Relaxed structures from a DFT study of these cases:
- W on Ga's site with added H near the interface of amorphous SiO2 on amorphous InGaZnO4 (model 2)
- W on Ga's site near the interface of amorphous SiO2 on amorphous InGaZnO4 (model 2)

They can include metastable forms and reference structures, such as a clean host or a free molecule. Learned potentials proposed many of the starting structures, and made any amorphous part.

A periodic cell (Ga19In20O150Si35WZn20, charge +3), relaxed in r2SCAN:
245
Lattice="11 0 0 0 11 0 0 0 26.7144" pbc="T T T"
O 1.355 7.011 0.008
In 0.059 9.096 -0.002
Zn 9.037 1.152 0.187
O 7.046 1.426 0.176
O 3.628 9.091 0.156
Zn 10.773 3.459 0.494
O 7.284 3.931 0.523
O 6.766 6.885 0.676
Zn 5.934 0.099 0.898
O 6.89 9.454 0.889
O 9.805 10.571 0.964
Ga 2.626 10.539 1.081
Zn 2.812 7.626 1.226
O 9.913 7.83 1.254
Zn 2.443 2.594 1.625
Zn 0.085 6.336 1.637
O 4.026 6.244 1.674
O 4.303 0.077 1.799
O 9.634 2.442 1.796
O 1.536 9.179 1.785
O 1.068 4.167 1.865
O 9.207 5.359 2.018
O 1.702 0.887 2.11
In 8.636 9.203 2.195
Zn 10.674 0.748 2.329
In 5.827 6.642 2.513
In 7.976 3.509 2.556
O 3.494 3.304 3.023
O 1.468 6.784 2.968
In 2.906 5.27 3.163
O 6.696 2.075 3.377
O 7.559 7.687 3.358
Ga 4.617 10.29 3.464
O 9.014 10.826 3.501
In 0.099 3.609 3.608
O 6.888 5.133 3.609
Ga 1.644 8.556 3.578
Ga 8.71 6.104 3.713
O 3.583 8.774 3.694
O 6.416 10.229 3.828
Zn 4.89 2.414 3.982
Zn 2.014 0.859 4.177
O 0.258 1.676 4.199
Ga 7.49 0.698 4.31
O 9.271 4.122 4.376
O 4.547 6.284 4.369
O 3.927 0.659 4.498
O 0.999 10.031 4.587
O 9.998 6.953 4.662
Zn 10.229 0.206 5.01
O 1.594 4.582 5.014
Zn 6.849 8.613 4.986
Ga 5.829 5.199 5.264
Ga 3.808 7.733 5.399
O 1.879 7.784 5.51
O 4.629 3.657 5.593
O 8.667 1.312 5.674
O 8.551 9.374 5.912
In 0.384 6.218 5.957
O 5.087 9.047 5.967
Ga 2.786 3.521 6.058
O 6.76 6.861 6.121
O 6.129 1.114 6.316
O 2.315 1.719 6.297
In 9.088 3.305 6.368
O 7.092 4.322 6.372
Ga 1.264 9.435 6.368
In 4.333 0.107 6.529
O 10.89 10.816 6.91
O 4.103 6.655 6.963
O 9.625 5.314 7.101
Zn 5.969 2.918 7.196
Ga 7.875 5.879 7.221
O 2.743 9.92 7.284
Zn 7.716 0.809 7.363
Ga 0.813 1.425 7.42
O 10.898 3.013 7.461
Zn 5.609 7.78 7.498
O 0.039 8.397 7.542
W 9.316 9.208 7.477
O 2.883 4 7.832
O 1.281 6.125 7.947
O 8.492 7.798 8.125
O 8.052 2.53 8.168
Ga 3.099 5.821 8.215
O 4.399 0.671 8.635
Zn 0.063 4.629 8.596
O 8.558 10.46 8.558
Zn 3.229 2.378 8.836
O 5.47 3.178 9.029
O 7.16 5.646 8.953
O 5.466 8.836 9.02
O 1.567 1.242 9.085
In 3.541 9.75 9.214
Ga 0.632 7.559 9.282
O 4.161 5.863 9.75
O 10.413 6.224 9.689
O 2.446 7.867 9.698
Ga 5.679 4.789 9.847
Ga 8.505 2.578 9.925
O 9.909 1.412 10.098
Ga 8.653 5.869 10.056
In 5.258 1.45 10.441
O 10.899 9.035 10.447
Zn 9.617 10.576 10.37
Ga 0.634 1.907 10.517
O 9.007 4.173 10.7
In 6.67 8.805 10.656
O 3.562 2.613 10.769
O 0.911 3.74 10.771
O 7.246 1.946 11.149
O 3.227 10.515 11.082
Ga 3.57 7.078 11.173
O 7.959 7.116 11.206
O 5.777 10.622 11.407
Ga 2.616 3.877 11.615
O 6.027 4.763 11.643
O 8.382 9.739 11.6
In 1.382 9.944 11.746
O 5.237 7.824 11.914
Zn 10.489 4.574 12.002
O 0.746 0.978 12.088
O 2.931 5.625 12.196
In 9.579 8.068 12.347
O 2.652 8.219 12.424
O 10.758 6.385 12.542
Zn 7.002 3.372 12.607
In 7.277 0.31 12.69
In 6.696 6.328 12.859
In 4.187 9.711 12.872
Zn 1.364 7.004 13.272
O 2.492 3.371 13.373
O 0.213 9.05 13.389
O 6.057 1.991 13.559
O 8.044 4.706 13.603
O 10.318 3.449 13.665
O 8.877 0.656 13.841
O 2.332 10.522 13.838
In 0.902 2.017 13.894
O 8.132 7.545 13.857
O 5.579 10.594 14.166
In 3.37 5.015 14.268
O 5.195 6.174 14.381
Si 9.152 4.074 14.647
Si 1.054 9.868 14.559
Si 5.507 1.107 14.818
O 0.073 0.085 15.034
O 2.08 6.469 15.09
O 4.015 1.533 15.244
Si 9.424 10.963 15.167
O 8.925 9.449 15.321
Si 8.094 8.084 15.396
O 8.317 2.99 15.497
O 3.94 8.217 15.53
O 1.55 2.528 15.724
Si 5.215 7.217 15.669
O 6.506 8.153 15.726
O 9.833 5.06 15.752
O 1.366 8.898 15.793
O 6.489 1.225 16.098
Si 2.458 7.744 16.063
Si 3.06 2.439 16.173
O 3.812 3.992 16.163
O 9.056 0.708 16.533
Si 7.918 1.844 16.56
O 8.745 7.214 16.556
O 5.022 6.232 16.93
Si 9.374 5.839 17.112
Si 4.62 4.749 17.433
O 2.548 7.503 17.632
O 3.104 1.964 17.689
O 5.917 3.911 17.799
O 8.255 5.024 17.929
O 7.926 2.391 18.065
O 10.548 6.213 18.151
O 0.707 0.801 18.425
Si 7.369 3.825 18.528
O 3.644 4.82 18.684
Si 1.97 1.787 18.823
Si 2.568 7.928 19.205
O 1.361 3.212 19.27
O 9.839 9.792 19.268
O 2.976 9.47 19.445
Si 10.829 0.061 19.587
Si 10.839 6.571 19.719
O 1.12 7.545 19.78
O 2.857 1.099 19.991
O 3.645 7.054 20.009
O 7.313 3.872 20.124
Si 3.779 5.464 20.179
O 9.911 1.147 20.389
O 9.669 7.438 20.439
O 0.087 5.168 20.507
Si 2.541 10.609 20.526
Si 9.273 8.999 20.611
O 0.944 10.505 20.639
Si 1.225 4.021 20.664
O 5.221 5.251 20.803
O 2.615 4.769 21.046
O 7.684 9.054 20.977
Si 6.486 4.461 21.378
Si 9.381 0.594 21.825
O 0.955 2.895 21.797
O 7.759 0.543 21.943
O 9.806 9.979 21.856
O 3.194 10.483 21.972
O 7.395 5.484 22.202
Si 7.238 10.008 22.238
O 5.921 3.239 22.267
O 5.651 9.847 22.341
O 10.038 1.51 22.986
Si 4.401 10.598 23.007
Si 0.462 2.263 23.181
O 8.885 7.4 23.34
O 4.895 1.082 23.405
O 9.68 4.992 23.382
Si 8.311 5.881 23.46
Si 5.356 2.602 23.607
O 7.849 9.711 23.73
O 1.413 1.206 24.001
O 4.009 3.353 24.182
O 0.5 3.462 24.268
O 1.01 6.003 24.323
Si 8.927 8.667 24.343
O 3.874 9.897 24.364
Si 10.831 4.899 24.477
O 6.503 2.78 24.762
O 7.573 5.613 24.848
O 10.364 9.196 24.795
O 3.252 7.332 24.917
O 5.648 8.353 25.426
Si 4.061 8.668 25.367
Si 2.12 6.31 25.453
Si 1.252 1.232 25.615
Si 3.524 3.477 25.703
O 8.251 8.149 25.77
O 2.814 4.901 25.955
O 10.284 4.938 26.042
O 10.828 1.773 26.186
O 2.429 2.317 26.239
O 1.584 10.777 26.247
Si 6.41 2.871 26.371
Si 6.819 8.247 26.499
O 4.802 3.12 26.69
In 8.401 5.733 26.706

A periodic cell (Ga19In20O150Si35WZn20, charge +3), relaxed in r2SCAN:
245
Lattice="11 0 0 0 11 0 0 0 26.7144" pbc="T T T"
O 1.347 6.961 0.02
O 6.995 1.313 0.146
In 0.032 9.056 0.066
Zn 8.995 1.06 0.199
O 3.622 9.079 0.151
Zn 10.683 3.385 0.501
O 7.247 3.818 0.503
O 6.743 6.817 0.678
Zn 5.908 0.009 0.942
O 6.88 9.373 0.954
O 9.777 10.52 1.047
Ga 2.606 10.519 1.074
Zn 2.78 7.616 1.228
O 9.92 7.795 1.35
Zn 2.357 2.62 1.595
Zn 0.06 6.251 1.633
O 4.005 6.258 1.705
O 4.274 0.018 1.839
O 9.548 2.35 1.772
O 0.967 4.162 1.845
O 1.551 9.15 1.803
O 9.13 5.283 1.998
O 1.665 0.882 2.067
In 8.621 9.141 2.294
Zn 10.621 0.73 2.377
In 5.8 6.652 2.527
In 7.914 3.41 2.562
O 3.418 3.319 2.994
O 1.437 6.757 2.974
In 2.898 5.298 3.217
O 6.615 1.984 3.39
O 7.506 7.616 3.433
Ga 4.554 10.232 3.503
O 6.808 5.066 3.562
Ga 1.586 8.503 3.615
O 8.924 10.735 3.627
In 0.115 3.629 3.654
Ga 8.655 6.015 3.695
O 3.507 8.753 3.843
Zn 4.787 2.367 3.921
O 6.331 10.109 3.906
Zn 1.961 0.759 4.079
O 0.264 1.674 4.196
O 9.23 4.045 4.349
Ga 7.362 0.619 4.414
O 4.458 6.293 4.444
O 3.843 0.623 4.508
O 0.923 9.991 4.534
O 9.971 6.824 4.627
O 1.541 4.623 5.046
Zn 10.201 0.203 5.069
Zn 6.749 8.492 5.096
Ga 5.773 5.141 5.195
O 4.584 3.663 5.544
Ga 3.718 7.734 5.541
O 1.747 7.777 5.615
O 8.639 1.242 5.702
Ga 2.788 3.667 6.11
In 0.268 6.232 6.05
O 6.166 0.971 6.2
O 7.062 4.088 6.205
O 6.597 6.654 6.192
O 8.417 8.918 6.197
O 5.081 8.967 6.16
In 9.102 3.199 6.319
Ga 1.118 9.514 6.389
In 4.302 0.069 6.545
O 2.601 1.86 6.507
O 0.11 0.065 6.809
Zn 5.899 2.764 7.009
O 3.901 6.762 7.143
O 9.435 5.263 7.189
Ga 7.623 5.537 7.213
O 2.665 9.942 7.277
Zn 7.724 0.737 7.388
Ga 0.999 1.517 7.407
O 10.931 3.018 7.366
O 10.83 8.569 7.546
Zn 5.494 7.72 7.748
O 2.683 4.297 7.823
W 8.923 8.795 7.863
O 8.031 2.495 8.149
O 0.844 6.118 8.188
Ga 2.781 6.098 8.409
O 8.79 10.472 8.508
O 4.84 0.145 8.606
Zn 10.838 4.492 8.612
O 7.302 8.255 8.561
O 5.26 3.03 8.785
Zn 3.204 2.803 8.88
O 6.946 5.468 8.951
O 1.735 1.488 9.13
O 9.533 7.336 9.155
In 3.417 9.662 9.199
Ga 0.438 7.763 9.252
O 2.275 7.786 9.473
O 4.895 8.211 9.657
Ga 8.518 2.673 9.874
Ga 5.427 4.544 9.868
O 3.921 5.658 9.881
Ga 8.426 6.001 9.934
O 9.961 1.571 10.17
O 9.369 4.404 10.199
In 5.079 1.263 10.349
Zn 9.702 10.702 10.342
Ga 0.705 2.043 10.534
O 0.036 9.259 10.496
In 6.671 8.766 10.666
O 3.86 2.949 10.795
O 1.034 3.863 10.797
O 3.338 10.77 10.985
O 7.216 2.062 11.056
Ga 3.898 7.17 11.099
O 7.957 7.086 11.304
O 5.864 10.606 11.429
O 8.443 9.779 11.533
Ga 2.733 4.111 11.616
O 6.073 4.831 11.567
In 1.52 10.123 11.755
Zn 10.573 4.702 11.927
O 10.958 6.576 11.96
O 0.839 1.107 12.097
O 2.818 8.387 12.12
O 5.42 7.865 12.218
O 3.056 5.824 12.303
In 9.643 8.158 12.295
In 7.363 0.4 12.616
Zn 6.859 3.403 12.567
In 6.771 6.34 12.94
In 4.327 9.741 12.869
Zn 1.529 7.116 12.992
O 2.544 3.492 13.345
O 0.378 8.985 13.392
O 8.081 4.695 13.482
O 6.115 1.987 13.557
O 10.396 3.616 13.586
O 8.983 0.737 13.749
O 2.441 10.519 13.788
In 0.96 2.16 13.866
O 8.374 7.465 13.894
O 5.659 10.617 14.206
In 3.391 5.099 14.327
O 5.303 6.075 14.482
Si 1.16 9.889 14.541
Si 9.176 4.139 14.575
Si 5.576 1.126 14.836
O 0.155 0.113 14.936
O 2.076 6.608 14.971
Si 9.506 0.028 15.081
O 8.946 9.535 15.219
O 4.087 1.584 15.254
O 8.386 3.017 15.405
Si 8.232 8.111 15.383
O 4.048 8.181 15.542
O 1.603 2.578 15.707
O 9.79 5.147 15.697
Si 5.321 7.18 15.713
O 6.633 8.089 15.683
O 1.516 9.028 15.839
Si 2.525 7.785 16.032
O 6.572 1.279 16.103
Si 3.108 2.47 16.18
O 3.827 4.035 16.193
O 9.159 0.775 16.454
Si 8.013 1.902 16.514
O 8.924 7.36 16.609
O 5.11 6.246 17.013
Si 9.39 5.895 17.102
Si 4.663 4.755 17.464
O 2.579 7.446 17.589
O 3.116 1.955 17.681
O 5.936 3.861 17.792
O 8.183 5.134 17.854
O 8.066 2.489 18.002
O 10.571 6.109 18.17
O 0.722 0.791 18.422
Si 7.404 3.872 18.494
O 3.679 4.798 18.708
Si 1.993 1.765 18.826
Si 2.587 7.892 19.16
O 1.4 3.19 19.29
O 9.853 9.766 19.26
O 2.98 9.441 19.376
Si 10.846 0.034 19.578
Si 10.867 6.526 19.724
O 1.139 7.509 19.735
O 2.885 1.055 19.977
O 3.657 7.04 19.998
O 7.347 3.895 20.09
Si 3.804 5.455 20.198
O 9.926 1.117 20.382
O 9.702 7.408 20.433
O 0.125 5.143 20.539
Si 2.563 10.558 20.491
Si 9.3 8.968 20.609
O 0.966 10.465 20.614
Si 1.262 3.993 20.688
O 5.252 5.258 20.81
O 7.714 9.007 20.985
O 2.65 4.749 21.069
Si 6.517 4.453 21.365
Si 9.393 0.562 21.818
O 0.988 2.862 21.811
O 9.835 9.953 21.848
O 7.772 0.496 21.936
O 3.222 10.382 21.927
O 7.433 5.474 22.181
Si 7.264 9.959 22.247
O 5.944 3.229 22.25
O 5.679 9.787 22.349
O 10.035 1.494 22.971
Si 4.412 10.543 22.979
Si 0.465 2.23 23.185
O 4.875 1.052 23.309
O 9.683 4.947 23.391
O 8.915 7.364 23.374
Si 8.324 5.849 23.462
Si 5.346 2.561 23.567
O 7.877 9.673 23.738
O 1.395 1.156 24
O 3.996 3.3 24.157
O 0.502 3.422 24.279
O 1.005 5.961 24.341
Si 8.936 8.628 24.381
O 3.889 9.867 24.35
Si 10.827 4.857 24.494
O 6.481 2.697 24.738
O 7.546 5.569 24.826
O 3.249 7.306 24.93
O 10.362 9.17 24.853
Si 4.063 8.645 25.369
Si 2.122 6.274 25.465
O 5.652 8.334 25.451
Si 1.213 1.184 25.614
Si 3.502 3.422 25.679
O 8.248 8.106 25.8
O 2.831 4.864 25.946
O 10.255 4.889 26.049
O 10.779 1.708 26.173
O 2.38 2.291 26.222
O 1.558 10.734 26.247
Si 6.373 2.763 26.348
Si 6.817 8.195 26.53
O 4.769 3.028 26.663
In 8.334 5.617 26.698

A periodic cell (Ga19In20O150Si35WZn20, charge +3), relaxed in HSE06:
245
Lattice="11 0 0 0 11 0 0 0 26.7144" pbc="T T T"
O 1.369 7.034 0.028
Zn 8.938 1.101 0.136
O 6.91 1.325 0.106
In 0.018 9.103 0.142
O 3.635 9.207 0.125
O 7.111 3.836 0.306
Zn 10.564 3.493 0.507
O 6.698 6.837 0.696
O 6.906 9.411 0.906
Zn 5.823 10.975 0.86
O 9.761 10.593 1.014
Ga 2.558 10.664 1.109
Zn 2.851 7.747 1.198
Zn 2.29 2.751 1.624
Zn 0.197 6.328 1.582
O 9.962 7.863 1.573
O 9.393 2.416 1.702
O 3.994 6.346 1.721
O 4.235 0.13 1.819
O 0.856 4.289 1.821
O 8.938 5.219 1.798
O 1.563 9.227 1.78
O 1.626 1.007 2.126
In 7.699 3.45 2.296
In 8.61 9.331 2.292
Zn 10.579 0.909 2.357
In 5.788 6.71 2.56
O 3.387 3.452 3
O 1.427 6.859 3.073
In 2.951 5.436 3.286
O 6.59 2.141 3.406
Ga 8.611 6.149 3.359
O 7.603 7.723 3.4
Ga 4.587 10.361 3.484
O 6.901 5.126 3.567
Ga 1.667 8.665 3.605
O 8.966 10.943 3.579
In 0.186 3.898 3.742
O 3.6 8.815 3.697
O 6.4 10.284 3.748
Zn 4.761 2.504 3.979
O 0.19 1.942 4.138
Zn 1.961 1.005 4.229
Ga 7.387 0.796 4.437
O 9.992 5.465 4.359
O 4.6 6.368 4.398
O 3.913 0.726 4.526
O 1.069 10.175 4.544
Zn 10.225 0.393 5.019
Zn 6.851 8.738 5.032
O 1.683 4.752 5.086
Ga 5.891 5.216 5.284
Ga 3.78 7.825 5.444
O 1.844 7.92 5.529
O 8.714 1.573 5.613
O 4.655 3.763 5.592
O 10.025 8.056 5.769
In 0.318 6.354 5.917
O 5.103 9.094 5.961
O 6.742 6.797 6.12
O 8.148 9.767 6.116
O 6.257 1.068 6.218
Ga 2.853 3.719 6.179
O 2.358 1.928 6.261
O 7.195 4.263 6.338
Ga 1.235 9.581 6.401
In 4.411 0.14 6.53
In 9.128 3.263 6.692
O 0.045 0.062 6.756
O 4.051 6.768 6.983
O 9.643 5.282 7.06
Zn 6.141 2.828 7.213
Ga 7.892 5.854 7.232
Zn 7.898 0.576 7.303
W 9.333 8.917 7.253
O 2.8 9.985 7.258
Ga 0.956 1.524 7.449
Zn 5.636 7.791 7.482
O 10.959 3.055 7.633
O 2.852 4.194 7.945
O 1.218 6.278 7.869
O 0.128 8.809 7.931
O 8.463 7.62 8.049
O 8.041 2.319 8.259
Ga 3.047 6.075 8.325
O 8.8 10.257 8.492
O 4.498 0.653 8.607
Zn 0.19 4.726 8.604
Zn 3.34 2.55 8.906
O 5.448 3.164 8.968
O 7.247 5.495 8.962
O 5.506 8.806 9.034
O 1.712 1.352 9.106
In 3.59 9.734 9.177
Ga 0.631 7.632 9.35
O 2.521 7.728 9.63
O 10.451 6.228 9.71
Ga 5.716 4.746 9.848
O 4.278 5.898 9.757
Ga 8.597 2.466 10.001
Ga 8.709 5.789 10.089
O 10.001 1.317 10.174
Zn 9.684 10.424 10.223
In 5.331 1.391 10.409
Ga 0.707 1.881 10.548
In 6.732 8.767 10.65
O 9.112 4.094 10.691
O 10.987 8.957 10.671
O 3.727 2.627 10.841
O 1.008 3.694 10.873
O 3.254 10.436 11.045
O 7.277 1.904 11.176
Ga 3.671 7.02 11.206
O 8.013 7.063 11.207
O 5.819 10.586 11.401
O 6.119 4.735 11.635
O 8.419 9.694 11.57
Ga 2.698 3.813 11.701
In 1.444 9.948 11.848
O 5.322 7.8 11.936
Zn 10.556 4.532 12.038
O 0.884 0.985 12.137
O 3.049 5.566 12.227
In 9.644 8.043 12.344
O 2.725 8.17 12.393
Zn 6.992 3.327 12.649
O 10.795 6.344 12.568
In 7.333 0.249 12.68
In 4.26 9.657 12.826
In 6.77 6.297 12.866
Zn 1.395 7.011 13.278
O 2.553 3.353 13.461
O 0.302 8.954 13.487
O 6.123 1.906 13.594
O 8.069 4.65 13.646
O 10.341 3.388 13.695
O 8.913 0.517 13.867
In 0.943 2.012 13.935
O 8.192 7.528 13.861
O 2.408 10.434 13.857
O 5.608 10.52 14.152
In 3.432 5.014 14.297
O 5.268 6.142 14.394
Si 1.135 9.816 14.618
Si 9.17 3.997 14.674
Si 5.557 1.014 14.832
O 0.138 0.033 15.047
O 2.134 6.463 15.078
Si 9.494 10.874 15.196
O 4.085 1.474 15.289
Si 8.162 8.021 15.413
O 9.036 9.357 15.411
O 8.329 2.898 15.497
O 4.021 8.157 15.585
Si 5.298 7.165 15.693
O 6.577 8.112 15.748
O 1.603 2.43 15.77
O 9.861 4.942 15.806
O 1.476 8.897 15.88
O 6.549 1.088 16.106
Si 2.532 7.7 16.08
Si 3.118 2.382 16.198
O 3.843 3.947 16.173
O 9.128 0.646 16.546
Si 7.958 1.744 16.558
O 8.767 7.101 16.555
O 5.124 6.154 16.935
Si 9.377 5.738 17.14
Si 4.657 4.694 17.436
O 2.596 7.372 17.631
O 3.153 1.93 17.725
O 5.911 3.804 17.819
O 8.243 4.932 17.942
O 7.944 2.296 18.06
O 10.523 6.125 18.2
O 0.729 0.779 18.444
Si 7.37 3.718 18.522
O 3.66 4.824 18.665
Si 2.006 1.747 18.841
Si 2.567 7.884 19.167
O 1.413 3.174 19.298
O 2.957 9.437 19.326
O 9.831 9.769 19.29
Si 10.84 0.028 19.586
Si 10.856 6.539 19.736
O 1.109 7.542 19.727
O 2.869 1.031 20.014
O 3.614 7.048 20.044
O 7.308 3.744 20.118
Si 3.813 5.463 20.153
O 9.932 1.117 20.394
O 0.174 5.162 20.542
O 9.709 7.416 20.482
Si 2.544 10.519 20.468
Si 9.304 8.975 20.642
O 0.952 10.436 20.617
Si 1.295 4 20.679
O 5.298 5.31 20.681
O 7.724 9.013 21.038
O 2.705 4.717 21.052
Si 6.498 4.467 21.303
Si 9.4 0.581 21.829
O 1.003 2.889 21.817
O 9.832 9.972 21.881
O 3.219 10.239 21.882
O 7.785 0.508 21.984
O 7.472 5.497 22.042
O 5.827 3.349 22.242
Si 7.29 9.973 22.293
O 5.708 9.817 22.401
Si 4.385 10.549 22.917
O 10.03 1.539 22.967
O 4.716 1.11 23.098
Si 0.453 2.281 23.182
O 9.679 4.986 23.337
Si 8.307 5.864 23.352
O 8.905 7.377 23.362
Si 5.199 2.582 23.473
O 7.895 9.677 23.796
O 1.355 1.212 24.03
O 3.873 3.306 24.118
O 0.488 3.488 24.261
O 0.98 6.033 24.344
O 3.91 9.955 24.343
Si 8.935 8.6 24.407
Si 10.806 4.92 24.456
O 6.341 2.594 24.639
O 7.446 5.551 24.659
O 3.22 7.404 24.924
O 10.347 9.108 24.939
Si 2.111 6.351 25.446
Si 4.058 8.73 25.354
O 5.637 8.366 25.457
Si 1.142 1.275 25.635
Si 3.416 3.47 25.641
O 8.23 8.007 25.807
O 2.834 4.948 25.91
O 10.184 4.969 25.985
O 10.702 1.801 26.164
O 2.273 2.406 26.241
Si 6.252 2.717 26.231
O 1.502 10.843 26.293
In 8.207 5.615 26.512
Si 6.799 8.201 26.532
O 4.678 3.018 26.597

A periodic cell (Ga19In20O150Si35WZn20, charge +2, net moment 1 μB), relaxed in HSE06:
245
Lattice="11 0 0 0 11 0 0 0 26.7144" pbc="T T T"
O 1.321 7.005 0.043
Zn 8.934 1.095 0.107
O 6.901 1.314 0.065
In 0.007 9.057 0.144
O 3.61 9.143 0.133
O 7.095 3.829 0.349
Zn 10.576 3.477 0.546
O 6.688 6.829 0.697
Zn 5.817 10.985 0.841
O 6.881 9.41 0.871
O 9.747 10.571 0.971
Ga 2.559 10.63 1.058
Zn 2.8 7.685 1.239
O 9.926 7.845 1.583
O 9.368 2.377 1.663
Zn 2.226 2.764 1.672
Zn 0.145 6.294 1.701
O 3.975 6.282 1.715
O 4.227 0.112 1.787
O 8.936 5.232 1.797
O 1.536 9.234 1.765
O 0.8 4.256 1.935
O 1.616 0.981 2.043
Zn 10.565 0.886 2.332
In 7.741 3.467 2.348
In 8.582 9.338 2.261
In 5.745 6.706 2.554
O 3.427 3.431 2.969
O 1.508 6.896 3.023
In 2.92 5.382 3.306
Ga 8.596 6.236 3.321
O 6.599 2.149 3.414
O 7.534 7.771 3.373
Ga 4.586 10.374 3.466
O 6.911 5.164 3.57
Ga 1.695 8.68 3.592
O 8.97 10.923 3.552
O 3.625 8.818 3.662
O 6.394 10.309 3.732
In 10.988 3.868 3.875
Zn 4.777 2.521 3.986
Zn 1.976 0.948 4.089
O 0.252 1.85 4.108
O 10.106 5.797 4.231
Ga 7.393 0.787 4.415
O 4.586 6.369 4.404
O 3.883 0.744 4.485
O 1.097 10.168 4.538
Zn 10.248 0.36 4.994
Zn 6.823 8.763 5.025
O 1.685 4.731 5.094
Ga 5.896 5.24 5.281
Ga 3.798 7.834 5.438
O 1.882 7.928 5.517
O 8.693 1.474 5.622
O 4.659 3.787 5.597
O 10.171 8.257 5.797
In 0.338 6.42 5.875
O 5.08 9.13 5.954
O 6.752 6.822 6.126
O 6.203 1.095 6.235
Ga 2.862 3.734 6.205
O 8.104 9.746 6.157
O 7.212 4.287 6.316
O 2.491 1.916 6.429
Ga 1.21 9.562 6.4
In 4.317 0.237 6.529
In 9.185 3.268 6.52
O 0.045 0.06 6.757
O 9.673 5.315 6.986
O 4.066 6.794 6.999
Zn 6.174 2.857 7.205
Ga 7.916 5.859 7.213
Zn 7.861 0.604 7.298
W 9.349 8.981 7.284
O 2.777 9.992 7.267
Ga 0.965 1.509 7.468
Zn 5.649 7.836 7.466
O 10.964 3.045 7.61
O 1.223 6.332 7.848
O 2.842 4.231 7.974
O 8.532 7.624 8.029
O 0.138 8.869 8.025
O 8.094 2.378 8.198
Ga 3.052 6.103 8.33
Zn 0.169 4.763 8.476
O 8.784 10.305 8.521
O 4.481 0.659 8.632
Zn 3.319 2.547 8.892
O 5.468 3.179 8.964
O 7.266 5.517 8.951
O 5.508 8.812 9.045
O 1.693 1.339 9.144
In 3.589 9.742 9.169
Ga 0.629 7.627 9.353
O 10.469 6.198 9.705
O 2.52 7.723 9.658
Ga 5.73 4.765 9.834
O 4.295 5.917 9.765
Ga 8.608 2.489 9.947
Ga 8.72 5.791 10.086
O 9.989 1.327 10.21
Zn 9.698 10.43 10.238
In 5.343 1.41 10.392
Ga 0.699 1.876 10.578
O 9.082 4.098 10.723
In 6.737 8.779 10.652
O 10.975 8.941 10.717
O 3.734 2.632 10.833
O 1.013 3.666 10.955
O 7.292 1.912 11.144
O 3.253 10.415 11.053
Ga 3.675 7.024 11.211
O 8.027 7.069 11.208
O 5.823 10.602 11.402
O 6.125 4.747 11.63
O 8.42 9.698 11.581
Ga 2.716 3.804 11.716
O 5.332 7.808 11.947
In 1.449 9.932 11.863
Zn 10.557 4.535 12.032
O 0.88 0.962 12.163
O 3.06 5.563 12.236
In 9.651 8.045 12.35
O 2.736 8.161 12.421
Zn 7.029 3.335 12.606
O 10.792 6.34 12.591
In 7.351 0.27 12.659
In 4.273 9.665 12.821
In 6.777 6.303 12.86
Zn 1.395 7.01 13.289
O 2.594 3.344 13.484
O 0.31 8.944 13.516
O 6.157 1.922 13.59
O 10.347 3.388 13.708
O 8.072 4.653 13.655
O 8.913 0.509 13.881
In 0.956 2.021 13.933
O 8.196 7.531 13.871
O 2.421 10.43 13.877
O 5.617 10.532 14.149
In 3.449 5.027 14.296
O 5.281 6.154 14.404
Si 1.146 9.816 14.635
Si 9.176 4 14.678
Si 5.576 1.027 14.818
O 0.145 0.03 15.064
O 2.145 6.465 15.096
Si 9.503 10.87 15.206
O 4.104 1.489 15.279
Si 8.166 8.022 15.421
O 9.047 9.352 15.433
O 8.341 2.904 15.513
O 4.029 8.161 15.61
Si 5.307 7.173 15.704
O 1.611 2.429 15.774
O 9.865 4.947 15.811
O 6.583 8.124 15.762
O 1.487 8.902 15.904
O 6.556 1.095 16.105
Si 2.539 7.702 16.096
Si 3.13 2.387 16.188
O 3.854 3.952 16.176
O 9.133 0.644 16.556
Si 7.965 1.744 16.56
O 8.756 7.095 16.568
O 5.138 6.158 16.946
Si 9.38 5.736 17.145
Si 4.665 4.697 17.438
O 2.601 7.372 17.649
O 3.163 1.923 17.715
O 5.918 3.808 17.829
O 8.259 4.923 17.961
O 7.944 2.289 18.067
O 10.532 6.13 18.197
O 0.735 0.767 18.437
Si 7.377 3.712 18.532
O 3.659 4.824 18.662
Si 2.011 1.74 18.826
Si 2.571 7.878 19.186
O 1.413 3.168 19.278
O 9.842 9.753 19.283
O 2.966 9.429 19.354
Si 10.843 0.019 19.58
Si 10.858 6.532 19.738
O 1.111 7.536 19.744
O 2.875 1.031 20.002
O 7.309 3.729 20.127
O 3.614 7.035 20.061
Si 3.808 5.449 20.155
O 9.923 1.105 20.376
O 0.171 5.148 20.533
O 9.705 7.406 20.478
Si 2.549 10.527 20.48
Si 9.302 8.966 20.636
O 0.955 10.443 20.619
Si 1.289 3.982 20.667
O 5.293 5.286 20.679
O 2.697 4.699 21.045
O 7.72 9.008 21.025
Si 6.485 4.439 21.312
Si 9.393 0.572 21.816
O 0.994 2.86 21.79
O 9.831 9.965 21.867
O 3.219 10.271 21.897
O 7.778 0.497 21.967
O 7.445 5.47 22.06
O 5.801 3.309 22.227
Si 7.284 9.963 22.287
O 5.7 9.81 22.395
O 10.021 1.532 22.949
Si 4.387 10.538 22.946
O 4.739 1.088 23.175
Si 0.45 2.265 23.168
O 9.655 4.966 23.34
O 8.876 7.362 23.349
Si 8.286 5.847 23.366
Si 5.197 2.582 23.499
O 7.896 9.669 23.782
O 1.349 1.196 24.008
O 3.863 3.308 24.12
O 0.49 3.48 24.228
O 3.898 9.908 24.348
O 0.943 6.019 24.353
Si 8.924 8.58 24.404
Si 10.782 4.892 24.461
O 6.351 2.652 24.646
O 7.432 5.545 24.675
O 3.183 7.368 24.92
O 10.342 9.068 24.929
O 5.613 8.316 25.442
Si 4.033 8.68 25.363
Si 2.067 6.329 25.465
Si 1.14 1.254 25.62
Si 3.398 3.455 25.649
O 8.21 7.998 25.796
O 2.795 4.924 25.917
O 10.159 4.912 25.982
O 10.704 1.793 26.142
O 2.264 2.383 26.224
Si 6.247 2.727 26.245
O 1.503 10.809 26.242
In 8.196 5.59 26.53
Si 6.778 8.183 26.522
O 4.668 3.01 26.592
